Relaxed surfaces of NiAsO3 (P-31m)

Miller indices refer to the conventional cell with roughly a = 5.0 Å, c = 5.9 Å. A slab's termination, or an adsorbate's site, needn't be the most stable one. Unless it was free, the lattice is the bulk crystal's, which may come from another functional.

A (0001) slab (8 As, 8 Ni and 24 O atoms), relaxed in r2SCAN+rVV10+U:
40
Lattice="4.9734 0 0 0 8.6143 0 0 0 23.1336" pbc="T T F"
As 0.012 0 6.904
As 2.498 4.307 6.904
O 1.62 0 7.588
O 4.186 1.392 7.587
O 1.699 2.915 7.587
O 4.106 4.307 7.588
O 1.699 5.699 7.587
O 4.186 7.222 7.587
Ni 2.495 1.437 8.684
Ni 0.008 2.87 8.684
Ni 0.008 5.744 8.684
Ni 2.495 7.177 8.684
O 3.345 0 9.877
O 0.822 1.415 9.885
O 3.309 2.892 9.885
O 0.858 4.307 9.877
O 3.309 5.722 9.885
O 0.822 7.199 9.885
As 0.005 0 10.343
As 2.492 4.307 10.343
As 4.969 0 12.791
As 2.482 4.307 12.791
O 4.152 1.415 13.248
O 1.665 2.892 13.248
O 1.665 5.722 13.248
O 4.152 7.199 13.248
O 1.629 0 13.257
O 4.115 4.307 13.257
Ni 2.478 1.437 14.449
Ni 4.965 2.87 14.449
Ni 4.965 5.744 14.449
Ni 2.478 7.177 14.449
O 3.354 0 15.546
O 0.787 1.392 15.547
O 3.274 2.915 15.547
O 0.867 4.307 15.546
O 3.274 5.699 15.547
O 0.787 7.222 15.547
As 4.962 0 16.23
As 2.475 4.307 16.23

A (10-11) slab (8 As, 8 Ni and 24 O atoms, net moment 2 μB), relaxed in r2SCAN+rVV10+U:
40
Lattice="4.9734 0 0 2.4867 7.2206 0 0 0 28.0188" pbc="T T F"
O 1.578 2.029 7.03
As 2.355 0.694 7.763
Ni 4.948 2.822 7.809
O 4 1.126 8.151
O 3.417 3.898 8.409
O 1.628 0.33 9.288
O 5.896 3.07 9.537
As 2.575 3.44 9.789
Ni 4.96 1.221 9.998
O 6.64 6.619 10.456
O 3.322 2.191 10.672
Ni 2.479 0.376 11.129
As 2.488 5.378 11.278
O 4.104 5.799 11.586
O 0.809 1.308 11.861
O 6.648 4.943 12.702
O 3.35 0.462 12.985
As 4.971 0.859 13.284
Ni 4.974 5.878 13.435
O 4.163 4.052 13.903
O 3.297 6.846 14.116
Ni 2.486 5.02 14.584
As 4.976 2.818 14.735
O 1.623 3.215 15.034
O 5.785 5.955 15.316
O 4.164 2.369 16.158
O 3.356 5.099 16.432
As 4.972 5.52 16.741
Ni 2.495 3.302 16.89
O 1.652 1.486 17.347
O 5.794 4.279 17.563
Ni 4.987 2.457 18.021
As 2.398 0.238 18.23
O 4.051 0.607 18.482
O 3.345 3.347 18.731
O 4.043 7 19.609
O 0.973 2.551 19.868
Ni 4.999 0.856 20.21
As 2.618 2.984 20.256
O 3.396 1.649 20.989

A (0001) slab (12 As, 12 Ni and 36 O atoms), relaxed in r2SCAN+rVV10+U with the first 20 atoms held:
60
Lattice="4.9734 0 0 0 8.6143 0 0 0 28.9289" pbc="T T F"
As 0 0 12.785
As 2.487 4.307 12.785
O 1.622 0 13.28
O 4.162 1.405 13.28
O 1.676 2.902 13.28
O 4.109 4.307 13.28
O 1.676 5.712 13.28
O 4.162 7.209 13.28
Ni 2.487 1.436 14.464
Ni 0 2.871 14.464
Ni 0 5.743 14.464
Ni 2.487 7.179 14.464
O 3.351 0 15.648
O 0.811 1.405 15.648
O 3.298 2.902 15.648
O 0.864 4.307 15.648
O 3.298 5.712 15.648
O 0.811 7.209 15.648
As 0 0 16.144
As 2.487 4.307 16.144
As 0.004 0 6.906
As 2.491 4.307 6.906
O 1.613 0 7.587
O 4.178 1.391 7.587
O 1.691 2.916 7.587
O 4.1 4.307 7.587
O 1.691 5.698 7.587
O 4.178 7.223 7.587
Ni 2.487 1.436 8.686
Ni 0.001 2.871 8.686
Ni 0.001 5.743 8.686
Ni 2.487 7.178 8.686
O 3.336 0 9.883
O 0.815 1.416 9.887
O 3.302 2.891 9.887
O 0.85 4.307 9.883
O 3.302 5.723 9.887
O 0.815 7.199 9.887
As 4.971 0 10.344
As 2.485 4.307 10.344
As 0.002 0 18.585
As 2.489 4.307 18.585
O 1.637 0 19.046
O 4.158 1.416 19.042
O 1.672 2.891 19.042
O 4.124 4.307 19.046
O 1.672 5.723 19.042
O 4.158 7.199 19.042
Ni 2.486 1.436 20.242
Ni 4.973 2.871 20.242
Ni 4.973 5.743 20.242
Ni 2.486 7.178 20.242
O 3.361 0 21.342
O 0.796 1.391 21.342
O 3.282 2.916 21.342
O 0.874 4.307 21.342
O 3.282 5.698 21.342
O 0.796 7.223 21.342
As 4.97 0 22.023
As 2.483 4.307 22.023
